Relaxed structures from a DFT study of an adlayer of Me-amd on Ru(10-11)

They can include metastable forms and reference structures, such as a clean host or a free molecule. Learned potentials proposed many of the starting structures, and made any amorphous part.

A slab (C20H45N10Ru96), relaxed in rev-vdW-DF2 with the first 48 atoms held:
171
Lattice="12.7002 0 0 -2.2867 12.4927 0 0 0 25" pbc="T T F"
Ru -0.196 1.928 6
Ru 6.154 1.928 6
Ru 1.54 4.01 6
Ru 7.89 4.01 6
Ru 3.275 6.092 6
Ru 9.625 6.092 6
Ru -1.339 8.174 6
Ru 5.011 8.174 6
Ru 0.396 10.256 6
Ru 6.746 10.256 6
Ru 2.132 12.338 6
Ru 8.482 12.338 6
Ru 2.401 1.528 6.343
Ru 8.751 1.528 6.343
Ru 4.136 3.61 6.343
Ru 10.486 3.61 6.343
Ru -0.478 5.692 6.343
Ru 5.872 5.692 6.343
Ru 1.257 7.774 6.343
Ru 7.607 7.774 6.343
Ru 2.993 9.856 6.343
Ru 9.343 9.856 6.343
Ru -1.622 11.938 6.343
Ru 4.728 11.938 6.343
Ru 4.419 1.61 8.058
Ru 10.769 1.61 8.058
Ru -0.196 3.692 8.058
Ru 6.154 3.692 8.058
Ru 1.54 5.774 8.058
Ru 7.89 5.774 8.058
Ru 3.275 7.856 8.058
Ru 9.625 7.856 8.058
Ru -1.339 9.939 8.058
Ru 5.011 9.939 8.058
Ru 0.396 12.021 8.058
Ru 6.746 12.021 8.058
Ru 0.665 1.21 8.401
Ru 7.015 1.21 8.401
Ru 2.401 3.292 8.401
Ru 8.751 3.292 8.401
Ru 4.136 5.374 8.401
Ru 10.486 5.374 8.401
Ru -0.478 7.456 8.401
Ru 5.872 7.456 8.401
Ru 1.257 9.539 8.401
Ru 7.607 9.539 8.401
Ru 2.993 11.621 8.401
Ru 9.343 11.621 8.401
Ru 2.675 1.292 10.141
Ru 9.025 1.308 10.138
Ru 4.409 3.385 10.127
Ru 6.152 5.476 10.105
Ru 7.883 7.54 10.146
Ru 1.532 7.557 10.143
Ru 9.601 9.616 10.134
Ru -1.346 11.713 10.15
Ru 5.005 11.699 10.139
Ru 10.754 3.384 10.165
Ru -0.203 5.454 10.154
Ru 3.271 9.629 10.16
Ru 5.268 0.868 10.496
Ru 11.617 0.911 10.461
Ru 0.639 2.996 10.487
Ru 7.012 2.99 10.484
Ru 2.371 5.078 10.457
Ru 8.743 5.072 10.485
Ru 10.496 7.145 10.471
Ru 4.13 7.159 10.468
Ru 5.851 9.222 10.489
Ru -0.452 9.251 10.511
Ru 1.266 11.302 10.546
Ru 7.578 11.307 10.475
Ru 7.337 0.944 12.124
Ru 0.952 0.969 12.109
Ru 2.715 3.05 12.097
Ru 4.461 5.091 12.1
Ru 10.811 5.118 12.145
Ru -0.159 7.201 12.116
Ru 9.643 11.362 12.101
Ru 9.052 3.065 12.187
Ru 6.201 7.169 12.158
Ru 7.922 9.239 12.188
Ru 1.585 9.31 12.246
Ru 3.326 11.358 12.204
Ru 9.901 0.583 12.388
Ru 5.265 2.661 12.385
Ru 2.408 6.787 12.377
Ru 10.487 8.908 12.397
Ru 3.529 0.602 12.492
Ru 11.67 2.603 12.511
Ru 0.732 4.694 12.523
Ru 6.971 4.686 12.519
Ru 4.176 8.828 12.473
Ru -0.492 11.004 12.518
Ru 5.942 10.988 12.475
Ru 8.807 6.793 12.595
N 8.324 4.016 13.954
N 10.011 5.775 13.97
N 5.485 7.958 14.074
N 6.973 9.801 14.067
H 6.362 0.744 14.337
C 8.701 5.362 14.287
H 4.466 6.147 14.344
N 1.948 9.417 14.322
H 8.543 11.147 14.327
N 3.277 11.319 14.288
N 3.138 0.744 14.531
H 0.707 7.763 14.498
N 11.858 2.643 14.566
N 0.727 4.357 14.576
H -0.96 6.765 14.558
N -0.573 11.395 14.577
H 10.25 1.311 14.66
H 7.832 2.145 14.726
H 4.567 2.272 14.716
H 2.101 5.91 14.689
C 6.082 8.996 14.715
H -1.73 9.667 14.808
C 4.73 7.035 14.941
C 10.798 6.434 15.013
C 2.623 10.381 14.971
C 7.794 10.64 14.954
C 3.966 12.373 15.017
C 7.906 3.177 15.087
C 3.671 1.902 15.243
C -0.033 3.471 15.238
C 1.202 8.486 15.157
C -0.034 12.466 15.178
C 11.064 1.677 15.315
H 2.948 2.738 15.25
H 3.797 7.493 15.307
H 4.984 12.072 15.329
C 1.606 5.205 15.371
H 10.287 7.313 15.441
C -1.477 10.577 15.377
H 6.926 3.477 15.5
C 8.08 5.934 15.547
H 8.133 7.031 15.532
H 7.205 11.424 15.464
H 11.668 0.799 15.613
H 7.025 5.646 15.597
H 10.276 11.098 15.594
H 8.316 10.024 15.708
H 11.025 5.717 15.823
H 5.327 6.704 15.808
H 1.85 7.918 15.848
H 0.433 8.994 15.759
H 5.691 0.232 15.897
H 8.66 3.217 15.894
H 2.407 4.633 15.877
H 1.057 5.788 16.134
H 10.585 2.107 16.211
C 5.849 9.2 16.19
H 3.967 1.667 16.282
H -1.031 10.269 16.341
H 8.584 5.572 16.464
H 4.877 8.814 16.506
H 5.903 10.259 16.464
C 2.597 10.394 16.486
C 1.854 0.334 16.596
H 1.825 1.421 16.723
C 0.021 3.434 16.752
H 6.622 8.672 16.779
H 1.626 10.769 16.848
H 2.712 9.382 16.896
H 3.385 11.018 16.914
H -1.422 12.434 16.854
H 1.036 3.627 17.122
H -0.304 2.47 17.154
H -0.629 4.214 17.185
H 0.282 12.433 17.338

A slab (C20H45N10Ru96), relaxed in rev-vdW-DF2 with the first 48 atoms held:
171
Lattice="12.7002 0 0 -2.2867 12.4927 0 0 0 25" pbc="T T F"
Ru -0.196 1.928 6
Ru 6.154 1.928 6
Ru 1.54 4.01 6
Ru 7.89 4.01 6
Ru 3.275 6.092 6
Ru 9.625 6.092 6
Ru -1.339 8.174 6
Ru 5.011 8.174 6
Ru 0.396 10.256 6
Ru 6.746 10.256 6
Ru 2.132 12.338 6
Ru 8.482 12.338 6
Ru 2.401 1.528 6.343
Ru 8.751 1.528 6.343
Ru 4.136 3.61 6.343
Ru 10.486 3.61 6.343
Ru -0.478 5.692 6.343
Ru 5.872 5.692 6.343
Ru 1.257 7.774 6.343
Ru 7.607 7.774 6.343
Ru 2.993 9.856 6.343
Ru 9.343 9.856 6.343
Ru -1.622 11.938 6.343
Ru 4.728 11.938 6.343
Ru 4.419 1.61 8.058
Ru 10.769 1.61 8.058
Ru -0.196 3.692 8.058
Ru 6.154 3.692 8.058
Ru 1.54 5.774 8.058
Ru 7.89 5.774 8.058
Ru 3.275 7.856 8.058
Ru 9.625 7.856 8.058
Ru -1.339 9.939 8.058
Ru 5.011 9.939 8.058
Ru 0.396 12.021 8.058
Ru 6.746 12.021 8.058
Ru 0.665 1.21 8.401
Ru 7.015 1.21 8.401
Ru 2.401 3.292 8.401
Ru 8.751 3.292 8.401
Ru 4.136 5.374 8.401
Ru 10.486 5.374 8.401
Ru -0.478 7.456 8.401
Ru 5.872 7.456 8.401
Ru 1.257 9.539 8.401
Ru 7.607 9.539 8.401
Ru 2.993 11.621 8.401
Ru 9.343 11.621 8.401
Ru 2.673 1.292 10.146
Ru 9.022 1.305 10.103
Ru -0.21 5.446 10.147
Ru 6.15 5.46 10.127
Ru 1.533 7.541 10.135
Ru 3.275 9.626 10.136
Ru 9.611 9.634 10.143
Ru -1.353 11.715 10.15
Ru 4.418 3.371 10.151
Ru 10.783 3.372 10.168
Ru 7.893 7.549 10.161
Ru 5.013 11.704 10.154
Ru 5.249 0.91 10.488
Ru 11.606 0.913 10.499
Ru 0.674 2.975 10.478
Ru 6.997 2.977 10.466
Ru 2.395 5.057 10.472
Ru 8.763 5.074 10.499
Ru 10.475 7.128 10.515
Ru 4.131 7.151 10.47
Ru -0.504 9.234 10.477
Ru 5.854 9.232 10.49
Ru 1.249 11.304 10.476
Ru 7.604 11.312 10.5
Ru 7.352 0.943 12.105
Ru 2.735 3.039 12.118
Ru 9.047 2.989 12.099
Ru 4.449 5.117 12.122
Ru -0.153 7.206 12.118
Ru 6.172 7.189 12.118
Ru 1.572 9.273 12.122
Ru 7.897 9.294 12.131
Ru 3.298 11.351 12.11
Ru 0.977 0.961 12.154
Ru 10.8 5.078 12.191
Ru 9.662 11.383 12.167
Ru 6.996 4.746 12.38
Ru 2.408 6.836 12.389
Ru -0.454 10.967 12.412
Ru 3.608 0.529 12.512
Ru 9.876 0.542 12.514
Ru 5.327 2.635 12.514
Ru 0.743 4.758 12.476
Ru 8.744 6.831 12.51
Ru 4.168 8.862 12.515
Ru 10.541 8.865 12.504
Ru 5.855 10.967 12.515
Ru 11.661 2.633 12.747
N 8.942 12.27 13.934
N 0.251 1.515 14.012
N 10.919 4.243 14.188
H 9.048 3.253 14.277
C 11.666 1.069 14.377
N 4.003 0.487 14.539
N 0.398 4.958 14.511
N 8.59 7.34 14.547
H 8.229 10.389 14.509
N 5.329 11.075 14.543
H 8.33 0.547 14.642
H 2.01 2.503 14.575
N 5.206 2.475 14.572
H 6.661 6.526 14.598
N 10.563 8.564 14.554
N 4.392 8.952 14.568
H -0.14 9.139 14.649
H 1.354 10.931 14.622
H 6.508 4.098 14.726
H 3.955 6.923 14.7
C 9.615 4.029 14.84
H 9.017 4.951 14.836
H 2.415 5.244 14.915
C -0.828 4.851 14.981
C 8.626 11.296 14.99
C 1.14 2.03 15.056
C 4.545 1.507 15.222
C 9.515 8.056 15.211
C 4.747 10.066 15.213
C 7.369 7.016 15.286
C -1.014 9.1 15.315
C 1.271 11.807 15.285
C 5.45 12.346 15.259
H 6.75 0.324 15.413
C 5.834 3.519 15.376
C 1.446 5.467 15.382
C 3.95 7.807 15.354
H 1.366 6.561 15.503
H 9.548 11.037 15.539
H 0.213 11.889 15.599
H 1.486 1.186 15.677
H 0.658 2.771 15.707
H 2.921 7.948 15.731
H 6.875 7.92 15.683
H -1.208 10.127 15.681
H 7.877 11.66 15.707
C 11.187 1.446 15.766
H 5.097 4.233 15.793
H 10.103 1.315 15.855
H 9.711 3.648 15.871
H 11.426 2.485 15.998
H 7.558 6.322 16.129
H 6.437 3.102 16.204
H 4.616 7.598 16.212
H -0.75 8.467 16.182
H 1.887 11.611 16.18
H 5.945 12.236 16.241
C 11.506 5.375 16.345
H 1.42 4.994 16.382
H 10.472 5.736 16.355
H 11.675 0.814 16.531
H -0.537 6.205 16.631
C 4.394 1.591 16.727
C 9.309 8.33 16.685
C 4.493 10.208 16.699
H 8.401 8.94 16.823
H 4.054 11.189 16.926
H 4.191 2.628 17.029
H 3.566 0.97 17.084
H 11.596 4.597 17.125
H 10.146 8.877 17.127
H 3.809 9.442 17.075
H 5.31 1.275 17.257
H 9.155 7.405 17.262
H 5.434 10.138 17.273

A slab (C24H54N12Ru96), relaxed in rev-vdW-DF2 with the first 48 atoms held:
186
Lattice="12.7002 0 0 -2.2867 12.4927 0 0 0 25" pbc="T T F"
Ru -0.196 1.928 6
Ru 6.154 1.928 6
Ru 1.54 4.01 6
Ru 7.89 4.01 6
Ru 3.275 6.092 6
Ru 9.625 6.092 6
Ru -1.339 8.174 6
Ru 5.011 8.174 6
Ru 0.396 10.256 6
Ru 6.746 10.256 6
Ru 2.132 12.338 6
Ru 8.482 12.338 6
Ru 2.401 1.528 6.343
Ru 8.751 1.528 6.343
Ru 4.136 3.61 6.343
Ru 10.486 3.61 6.343
Ru -0.478 5.692 6.343
Ru 5.872 5.692 6.343
Ru 1.257 7.774 6.343
Ru 7.607 7.774 6.343
Ru 2.993 9.856 6.343
Ru 9.343 9.856 6.343
Ru -1.622 11.938 6.343
Ru 4.728 11.938 6.343
Ru 4.419 1.61 8.058
Ru 10.769 1.61 8.058
Ru -0.196 3.692 8.058
Ru 6.154 3.692 8.058
Ru 1.54 5.774 8.058
Ru 7.89 5.774 8.058
Ru 3.275 7.856 8.058
Ru 9.625 7.856 8.058
Ru -1.339 9.939 8.058
Ru 5.011 9.939 8.058
Ru 0.396 12.021 8.058
Ru 6.746 12.021 8.058
Ru 0.665 1.21 8.401
Ru 7.015 1.21 8.401
Ru 2.401 3.292 8.401
Ru 8.751 3.292 8.401
Ru 4.136 5.374 8.401
Ru 10.486 5.374 8.401
Ru -0.478 7.456 8.401
Ru 5.872 7.456 8.401
Ru 1.257 9.539 8.401
Ru 7.607 9.539 8.401
Ru 2.993 11.621 8.401
Ru 9.343 11.621 8.401
Ru 2.668 1.304 10.143
Ru 9.019 1.305 10.143
Ru 4.402 3.388 10.145
Ru 10.752 3.388 10.145
Ru -0.212 5.469 10.142
Ru 6.138 5.469 10.142
Ru 1.522 7.553 10.14
Ru 7.872 7.553 10.14
Ru 3.257 9.632 10.143
Ru 9.607 9.632 10.143
Ru -1.358 11.715 10.143
Ru 4.992 11.715 10.143
Ru 5.295 0.908 10.507
Ru 11.645 0.908 10.507
Ru 0.648 2.976 10.486
Ru 6.998 2.976 10.486
Ru 2.418 5.071 10.511
Ru 8.768 5.071 10.511
Ru 4.114 7.136 10.488
Ru 10.464 7.136 10.488
Ru -0.463 9.236 10.507
Ru 5.887 9.236 10.507
Ru 1.238 11.302 10.49
Ru 7.588 11.302 10.49
Ru 2.693 3.072 12.114
Ru 9.043 3.072 12.114
Ru -0.196 7.238 12.106
Ru 6.154 7.238 12.106
Ru 3.285 11.398 12.111
Ru 9.635 11.398 12.111
Ru 0.982 0.943 12.189
Ru 7.332 0.943 12.189
Ru 4.453 5.118 12.206
Ru 10.803 5.118 12.206
Ru 1.568 9.272 12.196
Ru 7.918 9.272 12.196
Ru 3.524 0.602 12.432
Ru 9.874 0.602 12.432
Ru 0.645 4.755 12.426
Ru 6.995 4.755 12.426
Ru 4.115 8.923 12.432
Ru 10.466 8.923 12.432
Ru 5.296 2.611 12.462
Ru 11.646 2.611 12.462
Ru 2.404 6.777 12.467
Ru 8.754 6.777 12.467
Ru -0.468 10.939 12.468
Ru 5.882 10.939 12.468
H 1.896 3.013 14.09
H 8.246 3.013 14.091
H 2.456 11.36 14.06
H 8.806 11.361 14.059
N 2.153 0.909 14.193
N 8.503 0.909 14.193
N -0.723 5.054 14.211
N 5.627 5.054 14.211
H -0.194 7.115 14.187
H 6.155 7.115 14.187
N 2.688 9.253 14.18
N 9.038 9.253 14.179
N 5.373 2.774 14.528
N 11.723 2.775 14.528
N 2.427 6.978 14.532
N 8.777 6.978 14.532
N -0.406 11.125 14.536
N 5.944 11.125 14.536
C 2.157 2.229 14.844
C 8.507 2.229 14.845
C 2.725 10.578 14.815
C 9.076 10.579 14.815
H 6.128 0.869 14.879
H 12.478 0.869 14.879
C -0.662 6.368 14.87
C 5.688 6.367 14.87
H -1.206 9.242 14.911
H 5.145 9.242 14.91
H 1.594 5.126 14.992
H 7.946 5.124 14.991
C 2.617 8.177 15.045
C 8.967 8.178 15.045
C 5.468 3.975 15.062
C 11.818 3.975 15.062
H 4.694 6.752 15.126
H 11.044 6.753 15.126
C -0.218 12.323 15.054
C 6.132 12.323 15.055
H 3.704 10.837 15.236
H 10.055 10.838 15.236
H 4.429 1.034 15.266
H 10.779 1.034 15.266
C 5.395 1.555 15.325
C 11.745 1.555 15.325
H 3.124 2.502 15.288
H 9.474 2.501 15.288
H 3.318 5.215 15.261
H 9.669 5.218 15.268
C 2.385 5.787 15.367
C 8.734 5.788 15.369
H 0.466 9.405 15.411
H 6.816 9.405 15.412
C -0.496 9.939 15.377
C 5.855 9.939 15.377
H 1.376 2.313 15.616
H 7.726 2.313 15.616
H 1.961 10.688 15.6
H 8.311 10.689 15.6
H -0.024 6.373 15.768
H 6.327 6.373 15.768
H 5.654 1.718 16.385
H 12.004 1.718 16.385
H 2.204 5.999 16.435
H 8.547 6.001 16.435
H -0.825 10.152 16.409
H 5.525 10.152 16.409
C 2.795 8.366 16.538
C 9.145 8.366 16.538
C 2.189 0.026 16.55
C 8.539 0.026 16.55
C 5.432 4.184 16.561
C 11.783 4.184 16.561
H 2.7 0.962 16.801
H 9.051 0.961 16.801
H 4.929 5.122 16.824
H 11.284 5.124 16.825
H 3.181 9.359 16.783
H 9.532 9.36 16.782
H 3.502 7.625 16.941
H 9.851 7.625 16.941
H 1.194 0.056 17.031
H 7.544 0.056 17.031
H 0.102 4.225 16.986
H 6.451 4.231 16.985
H 0.464 11.695 17.012
H 6.813 11.695 17.012
H 4.895 3.372 17.064
H 11.243 3.373 17.063
H 1.841 8.234 17.078
H 8.191 8.235 17.078

A slab (C24H54N12Ru96), relaxed in rev-vdW-DF2 with the first 48 atoms held:
186
Lattice="12.7002 0 0 -2.2867 12.4927 0 0 0 25" pbc="T T F"
Ru -0.196 1.928 6
Ru 6.154 1.928 6
Ru 1.54 4.01 6
Ru 7.89 4.01 6
Ru 3.275 6.092 6
Ru 9.625 6.092 6
Ru -1.339 8.174 6
Ru 5.011 8.174 6
Ru 0.396 10.256 6
Ru 6.746 10.256 6
Ru 2.132 12.338 6
Ru 8.482 12.338 6
Ru 2.401 1.528 6.343
Ru 8.751 1.528 6.343
Ru 4.136 3.61 6.343
Ru 10.486 3.61 6.343
Ru -0.478 5.692 6.343
Ru 5.872 5.692 6.343
Ru 1.257 7.774 6.343
Ru 7.607 7.774 6.343
Ru 2.993 9.856 6.343
Ru 9.343 9.856 6.343
Ru -1.622 11.938 6.343
Ru 4.728 11.938 6.343
Ru 4.419 1.61 8.058
Ru 10.769 1.61 8.058
Ru -0.196 3.692 8.058
Ru 6.154 3.692 8.058
Ru 1.54 5.774 8.058
Ru 7.89 5.774 8.058
Ru 3.275 7.856 8.058
Ru 9.625 7.856 8.058
Ru -1.339 9.939 8.058
Ru 5.011 9.939 8.058
Ru 0.396 12.021 8.058
Ru 6.746 12.021 8.058
Ru 0.665 1.21 8.401
Ru 7.015 1.21 8.401
Ru 2.401 3.292 8.401
Ru 8.751 3.292 8.401
Ru 4.136 5.374 8.401
Ru 10.486 5.374 8.401
Ru -0.478 7.456 8.401
Ru 5.872 7.456 8.401
Ru 1.257 9.539 8.401
Ru 7.607 9.539 8.401
Ru 2.993 11.621 8.401
Ru 9.343 11.621 8.401
Ru 2.666 1.304 10.142
Ru 9.017 1.304 10.142
Ru 4.4 3.387 10.143
Ru 10.751 3.387 10.143
Ru -0.213 5.469 10.142
Ru 6.138 5.469 10.142
Ru 1.521 7.551 10.143
Ru 7.872 7.551 10.143
Ru 3.259 9.633 10.142
Ru 9.609 9.633 10.142
Ru -1.358 11.715 10.143
Ru 4.993 11.715 10.143
Ru 5.296 0.907 10.508
Ru 11.647 0.907 10.508
Ru 0.647 2.972 10.489
Ru 6.997 2.972 10.489
Ru 2.417 5.071 10.508
Ru 8.768 5.071 10.508
Ru 4.118 7.137 10.489
Ru 10.468 7.137 10.489
Ru -0.461 9.235 10.508
Ru 5.889 9.235 10.508
Ru 1.239 11.301 10.489
Ru 7.589 11.301 10.489
Ru 2.691 3.072 12.113
Ru 9.041 3.072 12.113
Ru -0.188 7.236 12.113
Ru 6.162 7.236 12.113
Ru 3.283 11.4 12.113
Ru 9.633 11.4 12.113
Ru 0.979 0.942 12.197
Ru 7.329 0.942 12.197
Ru 4.45 5.106 12.197
Ru 10.8 5.106 12.197
Ru 1.571 9.27 12.197
Ru 7.921 9.27 12.197
Ru 3.524 0.6 12.428
Ru 9.874 0.6 12.428
Ru 0.645 4.764 12.428
Ru 6.995 4.764 12.428
Ru 4.116 8.928 12.428
Ru 10.466 8.928 12.428
Ru 5.291 2.61 12.466
Ru 11.642 2.61 12.466
Ru 2.412 6.774 12.466
Ru 8.763 6.774 12.466
Ru -0.466 10.938 12.466
Ru 5.884 10.938 12.466
H 1.882 3.009 14.082
H 8.232 3.009 14.082
H -0.998 7.173 14.082
H 5.352 7.173 14.082
H 2.474 11.337 14.082
H 8.824 11.337 14.082
N 2.137 0.906 14.187
N 8.487 0.906 14.187
N -0.742 5.07 14.187
N 5.608 5.07 14.187
N 2.729 9.235 14.187
N 9.079 9.235 14.187
N 5.368 2.792 14.534
N 11.718 2.792 14.534
N 2.489 6.956 14.534
N 8.839 6.956 14.534
N -0.39 11.12 14.534
N 5.96 11.121 14.534
C 2.158 2.227 14.833
C 8.509 2.228 14.833
C -0.721 6.391 14.833
C 5.629 6.391 14.833
C 2.751 10.556 14.833
C 9.101 10.556 14.833
H 4.509 0.949 14.98
H 10.858 0.949 14.982
H 1.63 5.113 14.98
H 7.98 5.113 14.981
H -1.248 9.276 14.98
H 5.102 9.277 14.981
C 5.551 3.991 15.051
C 11.9 3.99 15.05
C 2.672 8.155 15.051
C 9.022 8.155 15.05
C -0.207 12.319 15.051
C 6.143 12.319 15.051
H -0.116 1.005 15.243
H 6.235 1.006 15.246
H 3.355 5.171 15.247
H 9.705 5.17 15.245
H 0.477 9.335 15.248
H 6.827 9.335 15.247
H 3.135 2.498 15.255
H 9.485 2.498 15.255
H 0.255 6.662 15.255
H 6.606 6.662 15.254
H 3.728 10.827 15.254
H 10.078 10.826 15.255
C 5.312 1.595 15.36
C 11.663 1.594 15.36
C 2.433 5.759 15.36
C 8.783 5.759 15.36
C -0.446 9.923 15.36
C 5.905 9.924 15.36
H 1.395 2.316 15.622
H 7.745 2.317 15.621
H 4.866 6.48 15.622
H 11.215 6.481 15.621
H 1.988 10.645 15.622
H 8.338 10.645 15.622
H 5.133 1.798 16.429
H 11.487 1.798 16.43
H 2.253 5.963 16.43
H 8.605 5.963 16.429
H -0.627 10.127 16.429
H 5.726 10.128 16.43
C 2.237 0.029 16.543
C 8.587 0.029 16.543
C -0.643 4.193 16.543
C 5.708 4.193 16.543
C 2.829 8.357 16.543
C 9.179 8.357 16.543
H 2.742 0.972 16.772
H 9.088 0.974 16.773
H -0.142 5.138 16.773
H 6.214 5.136 16.772
H 3.333 9.301 16.773
H 9.682 9.301 16.773
H -0.05 3.384 16.991
H 6.295 3.382 16.992
H 3.421 7.547 16.991
H 9.77 7.547 16.991
H 0.54 11.711 16.991
H 6.894 11.713 16.99
H 1.257 0.044 17.053
H 7.607 0.038 17.053
H 4.727 4.211 17.052
H 11.078 4.203 17.053
H 1.849 8.37 17.053
H 8.199 8.37 17.053

A slab (C24H54N12Ru96), relaxed in rev-vdW-DF2 with the first 48 atoms held:
186
Lattice="12.7002 0 0 -2.2867 12.4927 0 0 0 25" pbc="T T F"
Ru -0.196 1.928 6
Ru 6.154 1.928 6
Ru 1.54 4.01 6
Ru 7.89 4.01 6
Ru 3.275 6.092 6
Ru 9.625 6.092 6
Ru -1.339 8.174 6
Ru 5.011 8.174 6
Ru 0.396 10.256 6
Ru 6.746 10.256 6
Ru 2.132 12.338 6
Ru 8.482 12.338 6
Ru 2.401 1.528 6.343
Ru 8.751 1.528 6.343
Ru 4.136 3.61 6.343
Ru 10.486 3.61 6.343
Ru -0.478 5.692 6.343
Ru 5.872 5.692 6.343
Ru 1.257 7.774 6.343
Ru 7.607 7.774 6.343
Ru 2.993 9.856 6.343
Ru 9.343 9.856 6.343
Ru -1.622 11.938 6.343
Ru 4.728 11.938 6.343
Ru 4.419 1.61 8.058
Ru 10.769 1.61 8.058
Ru -0.196 3.692 8.058
Ru 6.154 3.692 8.058
Ru 1.54 5.774 8.058
Ru 7.89 5.774 8.058
Ru 3.275 7.856 8.058
Ru 9.625 7.856 8.058
Ru -1.339 9.939 8.058
Ru 5.011 9.939 8.058
Ru 0.396 12.021 8.058
Ru 6.746 12.021 8.058
Ru 0.665 1.21 8.401
Ru 7.015 1.21 8.401
Ru 2.401 3.292 8.401
Ru 8.751 3.292 8.401
Ru 4.136 5.374 8.401
Ru 10.486 5.374 8.401
Ru -0.478 7.456 8.401
Ru 5.872 7.456 8.401
Ru 1.257 9.539 8.401
Ru 7.607 9.539 8.401
Ru 2.993 11.621 8.401
Ru 9.343 11.621 8.401
Ru 2.668 1.305 10.144
Ru 9.019 1.303 10.141
Ru 4.402 3.387 10.145
Ru 10.752 3.387 10.143
Ru -0.212 5.468 10.142
Ru 6.138 5.469 10.142
Ru 1.52 7.552 10.143
Ru 7.874 7.551 10.14
Ru 3.259 9.632 10.143
Ru 9.608 9.632 10.142
Ru -1.357 11.716 10.144
Ru 4.993 11.714 10.142
Ru 5.296 0.907 10.506
Ru 11.647 0.907 10.508
Ru 0.647 2.974 10.489
Ru 6.999 2.975 10.486
Ru 2.419 5.072 10.511
Ru 8.768 5.07 10.509
Ru 4.115 7.136 10.489
Ru 10.468 7.136 10.488
Ru -0.462 9.236 10.508
Ru 5.89 9.234 10.507
Ru 1.239 11.303 10.489
Ru 7.589 11.3 10.489
Ru 2.693 3.074 12.115
Ru 9.043 3.068 12.112
Ru -0.189 7.236 12.113
Ru 6.157 7.237 12.107
Ru 3.285 11.398 12.111
Ru 9.634 11.399 12.113
Ru 0.98 0.943 12.196
Ru 7.333 0.94 12.19
Ru 4.455 5.118 12.206
Ru 10.799 5.106 12.197
Ru 1.571 9.273 12.196
Ru 7.92 9.268 12.197
Ru 3.525 0.602 12.431
Ru 9.875 0.599 12.429
Ru 0.644 4.765 12.428
Ru 6.997 4.753 12.426
Ru 4.118 8.924 12.432
Ru 10.465 8.927 12.428
Ru 5.298 2.609 12.463
Ru 11.643 2.611 12.466
Ru 2.409 6.778 12.469
Ru 8.76 6.772 12.464
Ru -0.466 10.94 12.469
Ru 5.884 10.937 12.466
H 1.9 3.016 14.079
H 8.236 3.003 14.094
H -1.008 7.173 14.079
H 8.819 11.337 14.076
H 2.467 11.356 14.072
N 2.152 0.911 14.191
N 8.499 0.901 14.19
N -0.75 5.071 14.186
N 5.646 5.05 14.213
H 6.171 7.112 14.187
N 2.709 9.25 14.183
N 9.069 9.233 14.184
N 5.384 2.771 14.529
N 11.719 2.792 14.533
N 2.455 6.974 14.532
N 8.822 6.955 14.533
N -0.391 11.127 14.537
N 5.955 11.116 14.533
C 2.169 2.234 14.834
C 8.509 2.219 14.844
C -0.733 6.393 14.832
C 2.741 10.573 14.824
C 9.096 10.556 14.828
H 6.133 0.863 14.88
C 5.715 6.362 14.875
H 5.138 9.243 14.923
H 10.863 0.949 14.986
H 1.618 5.123 14.992
H 7.975 5.106 14.976
C 2.646 8.173 15.048
C 9.006 8.153 15.048
H -1.238 9.275 14.969
C 5.484 3.971 15.064
C 11.896 3.991 15.05
H 4.724 6.745 15.149
C -0.208 12.325 15.055
C 6.145 12.313 15.051
H -0.11 1.005 15.234
H 3.345 5.2 15.238
H 3.72 10.835 15.243
H 10.074 10.824 15.247
H 4.436 1.034 15.272
C 5.404 1.552 15.327
H 3.141 2.506 15.266
H 9.482 2.491 15.273
H 9.695 5.184 15.275
H 0.24 6.666 15.258
H 0.477 9.356 15.291
C 11.67 1.594 15.358
C 2.418 5.778 15.362
C 8.764 5.763 15.365
H 6.83 9.373 15.352
C -0.456 9.933 15.369
C 5.878 9.924 15.366
H 1.396 2.328 15.612
H 7.739 2.299 15.628
H 11.199 6.481 15.617
H 1.979 10.672 15.613
H 8.334 10.652 15.618
H 6.367 6.365 15.763
H 5.666 1.715 16.386
H 11.502 1.796 16.43
H 2.252 5.982 16.433
H 8.563 5.973 16.43
H -0.67 10.142 16.431
H 5.594 10.132 16.412
C 8.577 0.021 16.543
C -0.648 4.194 16.543
C 2.82 8.364 16.54
C 9.173 8.352 16.541
C 2.215 0.029 16.55
C 5.447 4.177 16.563
H 9.127 0.939 16.776
H 2.672 0.992 16.797
H -0.151 5.143 16.773
H 4.968 5.126 16.828
H 3.248 9.341 16.78
H 9.65 9.309 16.772
H 7.591 0.093 17.037
H -0.05 3.389 16.991
H 6.466 4.196 16.992
H 3.488 7.596 16.957
H 9.792 7.556 16.976
H 0.55 11.733 16.996
H 6.829 11.675 17.005
H 4.888 3.376 17.061
H 11.072 4.2 17.053
H 1.855 8.282 17.072
H 8.199 8.331 17.062
H -1.057 12.484 17.051
